Relaxed structures from a DFT study of these cases:
- interstitial Cl in NiSi2 (Fm-3m)
- off-center Cl on Ni's site in NiSi2 (Fm-3m)
- off-center Cl on Si's site in NiSi2 (Fm-3m)

They can include metastable forms and reference structures, such as a clean host or a free molecule. Learned potentials proposed many of the starting structures, and made any amorphous part.

A periodic cell (ClNi64Si128), relaxed in r2SCAN:
193
Lattice="0 10.7726 10.7726 10.7726 0 10.7726 10.7726 10.7726 0" pbc="T T T"
Ni 0.027 0.006 0.026
Ni 8.093 8.08 0.024
Si 1.39 1.374 1.354
Si 6.732 6.731 1.362
Si 9.444 9.433 1.356
Cl 3.889 3.419 2.693
Ni 8.101 10.79 2.693
Si 6.767 3.974 4.037
Si 6.732 6.731 4.024
Si 9.44 6.736 4.025
Si 4.01 6.848 4.022
Si 6.752 9.437 4.032
Si 9.444 9.433 4.031
Si 12.15 9.438 4.026
Si 9.455 12.134 4.031
Si 12.162 12.147 4.033
Si 1.237 4.109 4.083
Si 4.129 1.202 4.166
Si 3.583 4.514 4.478
Ni 5.403 5.374 5.367
Ni 8.093 8.08 5.362
Ni 10.8 10.779 5.361
Ni 13.466 13.451 5.47
Si 6.734 4.02 6.722
Si 9.433 4.033 6.738
Si 4.021 6.736 6.724
Si 6.741 6.722 6.691
Si 9.422 6.733 6.716
Si 12.115 6.732 6.715
Si 4.039 9.435 6.725
Si 6.738 9.414 6.702
Si 9.446 9.425 6.692
Si 12.127 9.434 6.723
Si 6.75 12.113 6.703
Si 9.445 12.119 6.708
Si 12.116 12.111 6.744
Si 6.757 1.318 6.786
Si 4.067 4.019 6.837
Si 1.34 6.745 6.751
Si 14.81 9.378 6.789
Si 14.835 12.093 6.765
Si 9.406 14.816 6.758
Si 12.085 14.823 6.769
Ni 8.066 5.385 8.049
Ni 5.389 8.049 8.025
Ni 8.103 10.758 8.03
Ni 5.409 13.449 8.049
Ni 10.764 2.688 8.081
Ni 16.162 8.049 8.134
Ni 10.773 8.084 8.053
Ni 13.463 10.771 8.086
Ni 18.876 10.758 8.129
Ni 16.181 13.449 8.11
Ni 10.764 13.46 8.078
Ni 8.066 16.157 8.11
Ni 13.458 16.166 8.101
Ni 10.773 18.857 8.106
Si 6.761 9.375 9.341
Si 6.746 4.042 9.428
Si 9.406 4.043 9.401
Si 12.085 4.05 9.39
Si 4.044 6.738 9.419
Si 6.726 6.725 9.399
Si 9.405 6.742 9.378
Si 12.113 6.745 9.408
Si 14.793 6.736 9.435
Si 1.354 9.434 9.436
Si 4.038 9.378 9.37
Si 9.428 9.423 9.4
Si 12.106 9.436 9.406
Si 14.812 9.435 9.434
Si 4.062 12.093 9.394
Si 6.757 12.091 9.373
Si 9.436 12.103 9.389
Si 12.113 12.12 9.421
Si 14.81 12.112 9.439
Si 6.734 14.793 9.437
Si 9.433 14.806 9.421
Si 12.106 14.81 9.43
Si 9.422 17.506 9.443
Si 12.115 17.505 9.444
Si 9.445 1.346 9.451
Si 17.511 9.414 9.457
Si 17.523 12.113 9.456
Si 14.81 14.809 9.45
Ni 5.433 10.665 10.648
Ni 10.719 5.418 10.723
Ni 8.077 8.074 10.735
Ni 8.113 13.431 10.719
Ni 8.094 2.7 10.783
Ni 5.389 5.392 10.768
Ni 2.698 8.081 10.772
Ni 13.441 8.118 10.757
Ni 10.76 10.771 10.753
Ni 16.163 10.774 10.785
Ni 13.452 13.465 10.775
Ni 5.403 16.146 10.792
Ni 10.761 16.151 10.78
Si 14.355 4.514 11.681
Si 4.129 11.975 11.992
Si 6.806 11.998 11.988
Si 9.405 4.065 12.116
Si 12.01 4.109 12.076
Si 6.729 6.742 12.107
Si 9.394 6.761 12.107
Si 14.783 6.848 12.137
Si 11.97 6.871 12.065
Si 4.061 9.417 12.09
Si 6.747 9.403 12.097
Si 9.39 9.446 12.085
Si 17.524 9.437 12.127
Si 12.083 9.452 12.118
Si 14.794 9.463 12.12
Si 9.423 12.105 12.112
Si 12.095 12.128 12.114
Si 14.805 12.127 12.123
Si 17.514 12.126 12.124
Si 20.227 12.134 12.128
Si 6.767 14.747 12.122
Si 9.394 14.804 12.106
Si 12.105 14.811 12.127
Si 14.807 14.817 12.12
Si 17.503 14.819 12.12
Si 9.44 17.509 12.134
Si 12.118 17.508 12.115
Si 14.815 17.507 12.121
Si 12.15 20.21 12.133
Ni 10.786 2.729 13.466
Ni 8.071 5.409 13.466
Ni 13.211 5.679 13.466
Ni 5.391 8.094 13.466
Ni 16.166 8.119 13.466
Ni 10.67 8.167 13.466
Ni 8.084 10.746 13.466
Ni 2.745 10.779 13.466
Ni 13.435 10.788 13.466
Ni 5.673 13.145 13.466
Ni 10.737 13.468 13.466
Ni 16.158 13.471 13.466
Ni 8.097 16.171 13.466
Ni 13.46 16.164 13.466
Ni 10.794 18.864 13.466
Si 9.394 6.761 14.825
Si 6.747 9.403 14.835
Si 9.39 9.446 14.847
Si 12.083 9.452 14.814
Si 14.794 9.463 14.811
Si 9.423 12.105 14.82
Si 12.095 12.128 14.818
Si 14.805 12.127 14.808
Si 17.514 12.126 14.807
Si 9.394 14.804 14.826
Si 12.105 14.811 14.804
Si 14.807 14.817 14.812
Si 17.503 14.819 14.812
Si 20.178 14.838 14.815
Si 12.118 17.508 14.817
Si 14.815 17.507 14.811
Si 17.502 17.515 14.824
Si 14.834 20.189 14.842
Si 11.97 6.871 14.866
Si 6.806 11.998 14.944
Ni 16.163 10.774 16.147
Ni 18.867 13.473 16.149
Ni 13.441 8.118 16.174
Ni 10.76 10.771 16.178
Ni 8.113 13.431 16.213
Ni 13.452 13.465 16.156
Ni 10.761 16.151 16.152
Ni 16.161 16.165 16.164
Ni 21.491 16.19 16.209
Ni 18.85 18.847 16.196
Ni 13.471 18.854 16.16
Ni 16.205 21.437 16.283
Si 9.428 9.423 17.532
Si 12.106 9.436 17.526
Si 9.436 12.103 17.543
Si 12.113 12.12 17.511
Si 14.81 12.112 17.492
Si 12.106 14.81 17.502
Si 14.81 14.809 17.481
Si 17.519 14.814 17.503
Si 14.817 17.51 17.513
Si 17.499 17.498 17.532
Si 20.177 17.514 17.553
Si 17.534 20.148 17.591
Ni 13.463 10.771 18.845
Ni 13.458 16.166 18.831
Si 14.84 14.791 20.094
Si 12.116 12.111 20.187
Si 17.514 17.494 20.241
Si 20.219 20.198 20.239
Ni 13.466 13.451 21.461

A periodic cell (ClNi63Si128), relaxed in r2SCAN:
192
Lattice="0 10.7726 10.7726 10.7726 0 10.7726 10.7726 10.7726 0" pbc="T T T"
Si 6.787 6.813 1.349
Si 4.142 4.151 1.365
Si 9.477 9.583 1.351
Si 1.672 1.674 1.626
Ni 2.701 5.405 2.714
Ni 8.077 5.411 2.686
Ni 5.38 8.082 2.711
Ni 10.748 8.084 2.715
Ni 7.952 10.748 2.839
Ni 10.767 13.49 2.791
Si 4.028 1.355 4.015
Si 4.044 4.041 4.044
Si 6.734 4.061 4.031
Si 6.73 6.735 4.048
Si 9.415 6.746 4.041
Si 12.107 9.426 4.035
Si 1.351 4.071 4.08
Si 4.04 6.742 4.057
Si 6.679 9.396 4.118
Si 9.397 9.413 4.066
Si 9.389 12.117 4.1
Si 12.11 12.099 4.103
Ni 5.384 5.387 5.39
Ni 10.766 5.407 5.368
Ni 2.692 8.082 5.4
Ni 8.07 8.054 5.421
Ni 5.343 10.764 5.449
Ni 10.762 10.767 5.409
Ni 8.067 13.479 5.42
Ni 13.47 13.466 5.395
Si 6.669 1.359 6.653
Si 4.033 4.044 6.733
Si 6.728 4.032 6.725
Si 9.415 4.052 6.696
Si 1.337 6.742 6.74
Si 4.038 6.73 6.738
Si 9.42 6.713 6.746
Si 12.12 6.739 6.718
Si 9.421 9.412 6.745
Si 12.115 9.414 6.731
Si 14.805 9.428 6.714
Si 12.115 12.124 6.749
Si 14.806 12.108 6.717
Si 9.421 14.832 6.747
Si 12.115 14.82 6.732
Si 6.731 6.71 6.753
Si 4.019 9.409 6.775
Si 6.722 9.414 6.755
Si 6.727 12.118 6.753
Si 9.418 12.122 6.753
Ni 5.37 2.691 8.062
Ni 8.076 5.351 8.09
Ni 5.389 8.056 8.093
Ni 10.772 8.063 8.083
Ni 2.675 10.753 8.115
Ni 8.078 10.763 8.088
Ni 13.464 10.767 8.074
Ni 5.405 13.483 8.081
Ni 10.77 13.479 8.084
Ni 13.454 16.164 8.077
Si 9.25 1.332 9.207
Si 6.744 3.99 9.429
Si 9.434 3.999 9.426
Si 12.146 4.091 9.408
Si 4.067 6.686 9.429
Si 6.739 6.704 9.43
Si 9.429 6.702 9.424
Si 12.127 6.737 9.426
Si 14.828 6.753 9.416
Si 4.048 9.407 9.438
Si 6.739 9.403 9.432
Si 9.429 9.414 9.431
Si 12.12 9.422 9.426
Si 14.818 9.426 9.42
Si 17.51 9.434 9.402
Si 4.117 12.127 9.439
Si 6.758 12.132 9.429
Si 9.429 12.125 9.428
Si 12.12 12.122 9.426
Si 14.807 12.114 9.422
Si 17.469 12.098 9.385
Si 6.749 14.844 9.431
Si 9.435 14.843 9.428
Si 12.119 14.822 9.434
Si 14.81 14.808 9.417
Si 9.43 17.543 9.43
Si 12.121 17.529 9.412
Si 1.318 9.377 9.482
Cl 11.137 1.162 10.773
Ni 10.782 5.365 10.773
Ni 16.245 5.493 10.773
Ni 8.088 8.05 10.773
Ni 13.475 8.077 10.773
Ni 18.916 8.179 10.773
Ni 5.416 10.764 10.773
Ni 10.774 10.773 10.773
Ni 16.158 10.771 10.773
Ni 18.849 13.387 10.773
Ni 8.092 13.49 10.773
Ni 13.471 13.466 10.773
Ni 2.899 13.627 10.773
Ni 16.189 16.108 10.773
Ni 10.785 16.185 10.773
Ni 13.531 18.778 10.773
Si 9.434 3.999 12.119
Si 12.146 4.091 12.138
Si 6.739 6.704 12.115
Si 9.429 6.702 12.121
Si 12.127 6.737 12.119
Si 14.828 6.753 12.13
Si 4.048 9.407 12.108
Si 6.739 9.403 12.114
Si 9.429 9.414 12.114
Si 12.12 9.422 12.12
Si 14.818 9.426 12.125
Si 17.51 9.434 12.144
Si 4.117 12.127 12.106
Si 6.758 12.132 12.117
Si 9.429 12.125 12.117
Si 12.12 12.122 12.12
Si 14.807 12.114 12.124
Si 6.749 14.844 12.115
Si 9.435 14.843 12.117
Si 12.119 14.822 12.112
Si 14.81 14.808 12.128
Si 17.517 14.763 12.116
Si 9.43 17.543 12.115
Si 12.121 17.529 12.134
Si 14.84 17.459 12.116
Si 12.091 20.15 12.064
Si 17.469 12.098 12.16
Si 20.023 12.104 12.338
Ni 13.448 21.525 13.43
Ni 10.772 8.063 13.463
Ni 8.078 10.763 13.457
Ni 13.464 10.767 13.472
Ni 5.405 13.483 13.464
Ni 10.77 13.479 13.462
Ni 16.143 13.463 13.483
Ni 18.849 16.124 13.455
Ni 13.454 16.164 13.468
Ni 16.162 18.828 13.453
Si 9.42 6.713 14.799
Si 12.12 6.739 14.828
Si 6.722 9.414 14.79
Si 9.421 9.412 14.801
Si 12.115 9.414 14.814
Si 14.805 9.428 14.831
Si 6.727 12.118 14.792
Si 9.418 12.122 14.792
Si 12.115 12.124 14.797
Si 14.806 12.108 14.828
Si 9.421 14.832 14.798
Si 12.115 14.82 14.813
Si 14.806 14.817 14.813
Si 17.5 14.805 14.82
Si 20.187 14.825 14.85
Si 12.11 17.514 14.806
Si 14.81 17.502 14.808
Si 17.503 17.482 14.792
Si 14.792 20.182 14.771
Si 17.442 12.131 14.892
Ni 8.07 8.054 16.125
Ni 5.343 10.764 16.097
Ni 10.762 10.767 16.136
Ni 8.067 13.479 16.126
Ni 13.465 18.855 16.145
Ni 13.47 13.466 16.15
Ni 16.157 16.16 16.155
Ni 21.538 16.18 16.177
Si 9.389 12.117 17.445
Si 12.11 12.099 17.442
Si 17.451 20.168 17.427
Si 9.397 9.413 17.479
Si 12.107 9.426 17.51
Si 14.801 12.128 17.531
Si 12.123 14.844 17.465
Si 14.817 14.813 17.501
Si 17.506 14.833 17.515
Si 14.812 17.515 17.488
Si 17.502 17.507 17.498
Si 20.188 17.519 17.505
Ni 18.725 21.52 18.706
Ni 10.748 8.084 18.831
Ni 10.767 13.49 18.754
Ni 13.474 16.177 18.831
Ni 16.153 18.855 18.834
Ni 18.85 16.184 18.859
Si 12.445 12.447 19.919
Si 14.914 14.924 20.18
Si 17.56 17.586 20.197
Si 20.25 20.356 20.194

A periodic cell (ClNi64Si127), relaxed in r2SCAN:
192
Lattice="0 10.7726 10.7726 10.7726 0 10.7726 10.7726 10.7726 0" pbc="T T T"
Ni 8.074 8.074 0
Si 4.066 4.066 1.336
Si 6.738 6.738 1.347
Si 9.435 9.435 1.346
Cl 1.742 1.742 1.742
Ni 8.075 5.386 2.695
Ni 5.386 8.075 2.695
Ni 10.756 8.062 2.704
Ni 8.062 10.756 2.704
Si 4.027 4.027 4.027
Si 6.733 4.037 4.037
Si 4.037 6.733 4.037
Si 6.727 6.727 4.039
Si 9.42 6.727 4.041
Si 6.727 9.42 4.041
Si 9.418 9.418 4.042
Si 12.101 9.424 4.039
Si 9.424 12.101 4.039
Si 4.066 1.336 4.066
Si 1.336 4.066 4.066
Si 12.085 12.085 4.209
Ni 8.075 2.695 5.386
Ni 5.374 5.374 5.374
Ni 10.77 5.388 5.388
Ni 2.695 8.075 5.386
Ni 8.069 8.069 5.387
Ni 13.464 8.076 5.388
Ni 10.736 10.736 5.439
Ni 5.388 10.77 5.388
Ni 8.076 13.464 5.388
Ni 13.468 13.468 5.403
Si 6.738 1.347 6.738
Si 4.037 4.037 6.733
Si 6.727 4.039 6.727
Si 9.42 4.041 6.727
Si 1.347 6.738 6.738
Si 4.039 6.727 6.727
Si 6.721 6.721 6.721
Si 9.423 6.731 6.731
Si 12.117 6.732 6.732
Si 4.041 9.42 6.727
Si 6.731 9.423 6.731
Si 9.406 9.406 6.746
Si 12.12 9.414 6.743
Si 14.814 9.422 6.735
Si 6.732 12.117 6.732
Si 9.414 12.12 6.743
Si 14.82 12.117 6.736
Si 9.422 14.814 6.735
Si 12.117 14.82 6.736
Si 12.111 12.111 6.763
Ni 8.074 0 8.074
Ni 5.386 2.695 8.075
Ni 10.756 2.704 8.062
Ni 2.695 5.386 8.075
Ni 8.069 5.387 8.069
Ni 13.464 5.388 8.076
Ni 0 8.074 8.074
Ni 5.387 8.069 8.069
Ni 10.768 8.077 8.077
Ni 16.16 8.08 8.08
Ni 2.704 10.756 8.062
Ni 8.077 10.768 8.077
Ni 13.472 10.772 8.082
Ni 5.388 13.464 8.076
Ni 10.772 13.472 8.082
Ni 8.08 16.16 8.08
Si 9.435 1.346 9.435
Si 6.727 4.041 9.42
Si 9.418 4.042 9.418
Si 12.101 4.039 9.424
Si 4.041 6.727 9.42
Si 6.731 6.731 9.423
Si 9.406 6.746 9.406
Si 12.12 6.743 9.414
Si 14.814 6.735 9.422
Si 1.346 9.435 9.435
Si 4.042 9.418 9.418
Si 6.746 9.406 9.406
Si 9.424 9.424 9.424
Si 12.119 9.424 9.424
Si 14.82 9.429 9.429
Si 17.512 9.426 9.426
Si 4.039 12.101 9.424
Si 6.743 12.12 9.414
Si 9.424 12.119 9.424
Si 12.121 12.121 9.432
Si 14.82 12.12 9.429
Si 17.509 12.122 9.419
Si 6.735 14.814 9.422
Si 9.429 14.82 9.429
Si 12.12 14.82 9.429
Si 14.814 14.814 9.424
Si 9.426 17.512 9.426
Si 12.122 17.509 9.419
Ni 10.736 5.439 10.736
Ni 5.439 10.736 10.736
Ni 8.062 2.704 10.756
Ni 5.388 5.388 10.77
Ni 2.704 8.062 10.756
Ni 8.077 8.077 10.768
Ni 13.472 8.082 10.772
Ni 10.772 10.772 10.772
Ni 16.173 10.777 10.777
Ni 8.082 13.472 10.772
Ni 13.468 13.468 10.773
Ni 10.777 16.173 10.777
Si 9.424 4.039 12.101
Si 12.085 4.209 12.085
Si 6.732 6.732 12.117
Si 9.414 6.743 12.12
Si 14.82 6.736 12.117
Si 12.111 6.763 12.111
Si 4.039 9.424 12.101
Si 6.743 9.414 12.12
Si 9.424 9.424 12.119
Si 12.121 9.432 12.121
Si 14.82 9.429 12.12
Si 17.509 9.419 12.122
Si 4.209 12.085 12.085
Si 6.763 12.111 12.111
Si 9.432 12.121 12.121
Si 12.123 12.123 12.123
Si 14.819 12.121 12.121
Si 17.531 12.121 12.121
Si 20.191 12.112 12.112
Si 6.736 14.82 12.117
Si 9.429 14.82 12.12
Si 12.121 14.819 12.121
Si 14.816 14.816 12.119
Si 17.505 14.814 12.116
Si 9.419 17.509 12.122
Si 12.121 17.531 12.121
Si 14.814 17.505 12.116
Si 12.112 20.191 12.112
Ni 8.076 5.388 13.464
Ni 13.468 5.403 13.468
Ni 5.388 8.076 13.464
Ni 10.772 8.082 13.472
Ni 8.082 10.772 13.472
Ni 13.468 10.773 13.468
Ni 5.403 13.468 13.468
Ni 10.773 13.468 13.468
Ni 16.165 13.465 13.465
Ni 21.473 13.532 13.532
Ni 13.465 16.165 13.465
Ni 13.532 21.473 13.532
Si 9.422 6.735 14.814
Si 12.117 6.736 14.82
Si 6.735 9.422 14.814
Si 9.429 9.429 14.82
Si 12.12 9.429 14.82
Si 14.814 9.424 14.814
Si 6.736 12.117 14.82
Si 9.429 12.12 14.82
Si 12.121 12.121 14.819
Si 14.816 12.119 14.816
Si 17.505 12.116 14.814
Si 9.424 14.814 14.814
Si 12.119 14.816 14.816
Si 14.814 14.814 14.814
Si 17.506 14.813 14.813
Si 20.177 14.841 14.841
Si 12.116 17.505 14.814
Si 14.813 17.506 14.813
Si 17.506 17.506 14.812
Si 14.841 20.177 14.841
Ni 8.08 8.08 16.16
Ni 10.777 10.777 16.173
Ni 13.465 13.465 16.165
Ni 16.162 16.162 16.162
Ni 21.538 16.177 16.177
Ni 16.177 21.538 16.177
Si 9.426 9.426 17.512
Si 12.122 9.419 17.509
Si 9.419 12.122 17.509
Si 12.121 12.121 17.531
Si 14.814 12.116 17.505
Si 12.116 14.814 17.505
Si 14.813 14.813 17.506
Si 17.506 14.812 17.506
Si 14.812 17.506 17.506
Si 17.507 17.507 17.507
Si 20.194 17.51 17.51
Si 17.51 20.194 17.51
Si 12.112 12.112 20.191
Si 14.841 14.841 20.177
Si 17.51 17.51 20.194
Si 20.186 20.186 20.186
Ni 13.532 13.532 21.473
Ni 16.177 16.177 21.538
Ni 21.495 21.495 21.495
